Relaxed structures: R-3m SrSn2As2(0001) on Pm-3m BaZrO3(100)

6 cells of SrSn2As2(0001) on 5 of BaZrO3(100), with [1-210] along [010]; the film is strained by −0.8% and −4.6% in the plane and +3.2% along its normal. The learned potential PET-MAD placed the film on the substrate, for up to three pairs of terminations. DFT then relaxed up to 6 Å on each side of the interface, with the rest of the substrate held and the rest of the film rigid, and the same atoms of each slab alone.

The interface (24 As, 25 Ba, 75 O, 24 Sn, 12 Sr and 25 Zr atoms), relaxed in r2SCAN+rVV10:
185
Lattice="4.1947 0 0 0 20.9735 0 0 0 51.2" pbc="T T F"
O 2.089 2.092 6.639
O 2.089 6.287 6.639
O 2.089 10.481 6.639
O 2.089 14.676 6.639
O 2.089 18.871 6.639
Ba 0.007 0.002 6.789
Ba 0.007 4.197 6.789
Ba 0.007 8.392 6.789
Ba 0.007 12.586 6.789
Ba 0.007 16.781 6.789
Zr 2.098 2.097 8.681
O 4.193 2.091 8.707
O 2.095 4.192 8.707
Zr 2.098 6.291 8.681
O 4.193 6.285 8.707
O 2.095 8.387 8.707
Zr 2.098 10.486 8.681
O 4.193 10.48 8.707
O 2.095 12.582 8.707
Zr 2.098 14.681 8.681
O 4.193 14.675 8.707
O 2.095 16.776 8.707
Zr 2.098 18.876 8.681
O 4.193 18.869 8.707
O 2.095 20.971 8.707
O 2.097 2.096 10.832
O 2.097 6.29 10.832
O 2.097 10.485 10.832
O 2.097 14.68 10.832
O 2.097 18.875 10.832
Ba 0 -0.001 10.854
Ba 0 4.194 10.854
Ba 0 8.389 10.854
Ba 0 12.583 10.854
Ba 0 16.778 10.854
O 2.097 0 12.921
O 0 2.097 12.921
Zr 2.097 2.097 12.921
O 2.097 4.195 12.921
O 0 6.292 12.921
Zr 2.097 6.292 12.921
O 2.097 8.389 12.921
O 0 10.487 12.921
Zr 2.097 10.487 12.921
O 2.097 12.584 12.921
O 0 14.681 12.921
Zr 2.097 14.681 12.921
O 2.097 16.779 12.921
O 0 18.876 12.921
Zr 2.097 18.876 12.921
Ba 0 0 15.018
O 2.097 2.097 15.018
Ba 0 4.195 15.018
O 2.097 6.292 15.018
Ba 0 8.389 15.018
O 2.097 10.487 15.018
Ba 0 12.584 15.018
O 2.097 14.681 15.018
Ba 0 16.779 15.018
O 2.097 18.876 15.018
O 2.097 0 17.116
O 0 2.097 17.116
Zr 2.097 2.097 17.116
O 2.097 4.195 17.116
O 0 6.292 17.116
Zr 2.097 6.292 17.116
O 2.097 8.389 17.116
O 0 10.487 17.116
Zr 2.097 10.487 17.116
O 2.097 12.584 17.116
O 0 14.681 17.116
Zr 2.097 14.681 17.116
O 2.097 16.779 17.116
O 0 18.876 17.116
Zr 2.097 18.876 17.116
Ba 0 0 19.213
O 2.097 2.097 19.213
Ba 0 4.195 19.213
O 2.097 6.292 19.213
Ba 0 8.389 19.213
O 2.097 10.487 19.213
Ba 0 12.584 19.213
O 2.097 14.681 19.213
Ba 0 16.779 19.213
O 2.097 18.876 19.213
O 2.099 0 21.288
Zr 2.097 2.098 21.29
O 4.193 2.098 21.293
O 2.099 4.196 21.289
O 0.005 6.297 21.293
Zr 2.101 6.29 21.289
O 2.099 8.392 21.304
Zr 2.095 10.487 21.295
O 4.192 10.489 21.303
O 2.096 12.584 21.299
Zr 2.095 14.68 21.294
O 4.192 14.679 21.303
O 2.099 16.776 21.305
O 0.006 18.871 21.292
Zr 2.101 18.878 21.289
O 2.079 2.1 23.402
O 2.123 6.271 23.404
O 2.084 10.49 23.423
O 2.083 14.672 23.422
O 2.125 18.901 23.402
Ba 0.005 0.01 23.471
Ba 0.004 4.187 23.471
Ba 0.004 8.383 23.478
Ba 4.184 12.583 23.494
Ba 0.005 16.786 23.476
O 2.099 0.004 25.419
Zr 2.09 2.098 25.404
O 4.173 2.098 25.384
O 2.096 4.192 25.428
O 0.032 6.301 25.388
Zr 2.118 6.283 25.394
O 2.114 8.379 25.391
Zr 2.083 10.479 25.412
O 4.177 10.488 25.445
O 2.07 12.584 25.42
Zr 2.084 14.69 25.41
O 2.115 16.79 25.373
O 0.035 18.868 25.395
Zr 2.12 18.887 25.391
O 4.177 14.681 25.452
Sn 3.271 5.583 28.534
Sn 3.345 12.566 28.542
Sn 1.227 2.062 28.583
Sn 1.194 9.135 28.57
Sn 1.216 16.003 28.567
Sn 3.245 19.521 28.55
As 1.157 6.743 29.948
As 3.344 3.233 29.96
As 3.309 10.229 30.029
As 1.231 13.684 30.026
As 3.321 17.181 29.976
As 1.135 20.685 29.963
Sr 3.271 0.862 31.999
Sr 1.223 4.377 31.991
Sr 3.278 7.863 31.987
Sr 1.208 11.35 32.009
Sr 3.315 14.832 31.992
Sr 1.211 18.325 31.994
As 1.203 1.992 34.003
As 3.3 5.488 34.003
As 1.203 8.984 34.003
As 3.3 12.479 34.003
As 1.203 15.975 34.003
As 3.3 19.47 34.003
Sn 3.301 3.151 35.402
Sn 1.204 6.647 35.402
Sn 3.301 10.142 35.402
Sn 1.204 13.638 35.402
Sn 3.301 17.133 35.402
Sn 1.204 20.629 35.402
Sn 3.297 0.811 37.727
Sn 1.199 4.306 37.727
Sn 3.297 7.802 37.727
Sn 1.199 11.297 37.727
Sn 3.297 14.793 37.727
Sn 1.199 18.289 37.727
As 1.202 1.973 39.132
As 3.299 5.468 39.132
As 1.202 8.964 39.132
As 3.299 12.459 39.132
As 1.202 15.955 39.132
As 3.299 19.45 39.132
Sr 3.299 3.115 41.161
Sr 1.201 6.611 41.161
Sr 3.299 10.106 41.161
Sr 1.201 13.602 41.161
Sr 3.299 17.097 41.161
Sr 1.201 20.593 41.161
As 3.301 0.76 43.135
As 1.204 4.256 43.135
As 3.301 7.751 43.135
As 1.204 11.247 43.135
As 3.301 14.743 43.135
As 1.204 18.238 43.135
Sn 1.204 1.9 44.564
Sn 3.302 5.396 44.564
Sn 1.204 8.892 44.564
Sn 3.302 12.387 44.564
Sn 1.204 15.883 44.564
Sn 3.302 19.378 44.564

The strained slab of R-3m SrSn2As2(0001) alone (24 As, 24 Sn and 12 Sr atoms), relaxed in r2SCAN+rVV10:
60
Lattice="4.1947 0 0 0 20.9735 0 0 0 30.24" pbc="T T F"
Sn 1.211 2.077 7.106
Sn 3.309 5.573 7.107
Sn 1.212 9.068 7.107
Sn 3.309 12.564 7.106
Sn 1.212 16.059 7.106
Sn 3.309 19.555 7.107
As 3.309 3.225 8.539
As 1.211 6.72 8.539
As 3.309 10.216 8.539
As 1.211 13.712 8.539
As 3.309 17.207 8.539
As 1.211 20.702 8.539
Sr 3.309 0.868 10.556
Sr 1.211 4.364 10.556
Sr 3.309 7.859 10.557
Sr 1.211 11.355 10.556
Sr 3.309 14.85 10.557
Sr 1.211 18.346 10.557
As 1.212 1.998 12.558
As 3.309 5.494 12.558
As 1.212 8.989 12.558
As 3.309 12.485 12.558
As 1.212 15.981 12.558
As 3.309 19.476 12.558
Sn 3.31 3.157 13.957
Sn 1.213 6.652 13.957
Sn 3.31 10.148 13.957
Sn 1.213 13.644 13.957
Sn 3.31 17.139 13.957
Sn 1.213 20.635 13.957
Sn 3.306 0.817 16.282
Sn 1.209 4.312 16.282
Sn 3.306 7.808 16.282
Sn 1.209 11.303 16.282
Sn 3.306 14.799 16.282
Sn 1.209 18.294 16.282
As 1.211 1.978 17.688
As 3.308 5.474 17.688
As 1.211 8.969 17.688
As 3.308 12.465 17.688
As 1.211 15.961 17.688
As 3.308 19.456 17.688
Sr 3.308 3.121 19.716
Sr 1.21 6.616 19.716
Sr 3.308 10.112 19.716
Sr 1.21 13.608 19.716
Sr 3.308 17.103 19.716
Sr 1.21 20.599 19.716
As 3.31 0.766 21.69
As 1.213 4.262 21.69
As 3.31 7.757 21.69
As 1.213 11.253 21.69
As 3.31 14.748 21.69
As 1.213 18.244 21.69
Sn 1.214 1.906 23.12
Sn 3.311 5.402 23.12
Sn 1.214 8.897 23.12
Sn 3.311 12.393 23.12
Sn 1.214 15.889 23.12
Sn 3.311 19.384 23.12

The interface (24 As, 25 Ba, 75 O, 24 Sn, 12 Sr and 25 Zr atoms), relaxed in r2SCAN+rVV10:
185
Lattice="4.1947 0 0 0 20.9735 0 0 0 51.2" pbc="T T F"
O 0.002 2.095 6.521
Zr 2.095 2.093 6.549
O 2.101 4.192 6.522
O 0.002 6.289 6.521
Zr 2.095 6.288 6.549
O 2.101 8.387 6.522
O 0.002 10.484 6.521
Zr 2.095 10.483 6.549
O 2.101 12.582 6.522
O 0.002 14.679 6.521
Zr 2.095 14.677 6.549
O 2.101 16.776 6.522
O 0.002 18.873 6.521
Zr 2.095 18.872 6.549
O 2.101 20.971 6.522
O 2.1 2.096 8.531
Ba 4.193 4.192 8.456
O 2.1 6.29 8.531
Ba 4.193 8.387 8.456
O 2.1 10.485 8.531
Ba 4.193 12.581 8.456
O 2.1 14.68 8.531
Ba 4.193 16.776 8.456
O 2.1 18.875 8.531
Ba 4.193 20.971 8.456
O 2.1 -0.001 10.643
O 0.001 2.095 10.642
O 2.1 4.194 10.643
O 0.001 6.289 10.642
O 2.1 8.388 10.643
O 0.001 10.484 10.642
O 2.1 12.583 10.643
O 0.001 14.679 10.642
O 2.1 16.778 10.643
O 0.001 18.873 10.642
Zr 2.095 2.096 10.651
Zr 2.095 6.291 10.651
Zr 2.095 10.486 10.651
Zr 2.095 14.68 10.651
Zr 2.095 18.875 10.651
Ba 0 0 12.726
O 2.097 2.097 12.726
Ba 0 4.195 12.726
O 2.097 6.292 12.726
Ba 0 8.389 12.726
O 2.097 10.487 12.726
Ba 0 12.584 12.726
O 2.097 14.681 12.726
Ba 0 16.779 12.726
O 2.097 18.876 12.726
O 2.097 0 14.824
O 0 2.097 14.824
Zr 2.097 2.097 14.824
O 2.097 4.195 14.824
O 0 6.292 14.824
Zr 2.097 6.292 14.824
O 2.097 8.389 14.824
O 0 10.487 14.824
Zr 2.097 10.487 14.824
O 2.097 12.584 14.824
O 0 14.681 14.824
Zr 2.097 14.681 14.824
O 2.097 16.779 14.824
O 0 18.876 14.824
Zr 2.097 18.876 14.824
Ba 0 0 16.921
O 2.097 2.097 16.921
Ba 0 4.195 16.921
O 2.097 6.292 16.921
Ba 0 8.389 16.921
O 2.097 10.487 16.921
Ba 0 12.584 16.921
O 2.097 14.681 16.921
Ba 0 16.779 16.921
O 2.097 18.876 16.921
O 2.097 0 19.018
O 0 2.097 19.018
Zr 2.097 2.097 19.018
O 2.097 4.195 19.018
O 0 6.292 19.018
Zr 2.097 6.292 19.018
O 2.097 8.389 19.018
O 0 10.487 19.018
Zr 2.097 10.487 19.018
O 2.097 12.584 19.018
O 0 14.681 19.018
Zr 2.097 14.681 19.018
O 2.097 16.779 19.018
O 0 18.876 19.018
Zr 2.097 18.876 19.018
O 2.093 2.098 21.113
Ba 0 4.197 21.085
O 2.104 6.284 21.111
Ba 0 8.392 21.083
O 2.097 10.486 21.106
Ba 0 12.583 21.083
O 2.097 14.685 21.107
Ba 0.001 16.775 21.083
O 2.106 18.883 21.112
Ba 0 20.971 21.085
O 2.099 0.001 23.233
O 4.189 2.097 23.229
O 2.098 4.192 23.238
O 0.008 6.28 23.223
O 2.102 8.387 23.21
O 4.194 10.486 23.214
O 2.096 12.585 23.208
O 4.194 14.684 23.216
O 2.103 16.781 23.213
O 0.01 18.887 23.225
Zr 2.092 2.095 23.256
Zr 2.102 6.289 23.255
Zr 2.096 10.489 23.251
Zr 2.096 14.679 23.251
Zr 2.104 18.878 23.254
Ba 0.006 8.389 25.13
Ba 0.011 16.777 25.132
Ba 4.184 0.009 25.166
Ba 4.188 4.178 25.161
Ba 4.175 12.583 25.155
O 2.077 2.093 25.302
O 2.127 6.314 25.302
O 2.098 10.498 25.289
O 2.095 14.675 25.292
O 2.133 18.863 25.304
Sn 3.561 2.056 28.625
Sn 1.479 5.533 28.58
Sn 1.498 12.506 28.637
Sn 1.479 19.507 28.564
Sn 3.54 9.057 28.695
Sn 3.538 16.005 28.671
As 3.553 6.671 30.036
As 3.551 20.659 30.028
As 1.483 3.189 30.065
As 1.464 10.189 30.099
As 3.571 13.658 30.056
As 1.463 17.18 30.057
Sr 1.459 0.823 32.043
Sr 3.573 4.314 32.062
Sr 1.46 7.802 32.066
Sr 3.564 11.317 32.102
Sr 1.468 14.819 32.069
Sr 3.563 18.32 32.063
As 3.563 1.957 34.073
As 1.466 5.452 34.073
As 3.563 8.948 34.073
As 1.466 12.443 34.073
As 3.563 15.939 34.073
As 1.466 19.435 34.073
Sn 1.467 3.115 35.472
Sn 3.564 6.611 35.472
Sn 1.467 10.106 35.472
Sn 3.564 13.602 35.472
Sn 1.467 17.098 35.472
Sn 3.564 20.593 35.472
Sn 1.463 0.775 37.797
Sn 3.56 4.271 37.797
Sn 1.463 7.766 37.797
Sn 3.56 11.262 37.797
Sn 1.463 14.757 37.797
Sn 3.56 18.253 37.797
As 3.562 1.937 39.202
As 1.465 5.432 39.202
As 3.562 8.928 39.202
As 1.465 12.423 39.202
As 3.562 15.919 39.202
As 1.465 19.415 39.202
Sr 1.464 3.079 41.231
Sr 3.562 6.575 41.231
Sr 1.464 10.07 41.231
Sr 3.562 13.566 41.231
Sr 1.464 17.061 41.231
Sr 3.562 20.557 41.231
As 1.467 0.724 43.205
As 3.564 4.22 43.205
As 1.467 7.715 43.205
As 3.564 11.211 43.205
As 1.467 14.707 43.205
As 3.564 18.202 43.205
Sn 3.565 1.865 44.634
Sn 1.468 5.36 44.634
Sn 3.565 8.856 44.634
Sn 1.468 12.351 44.634
Sn 3.565 15.847 44.634
Sn 1.468 19.342 44.634
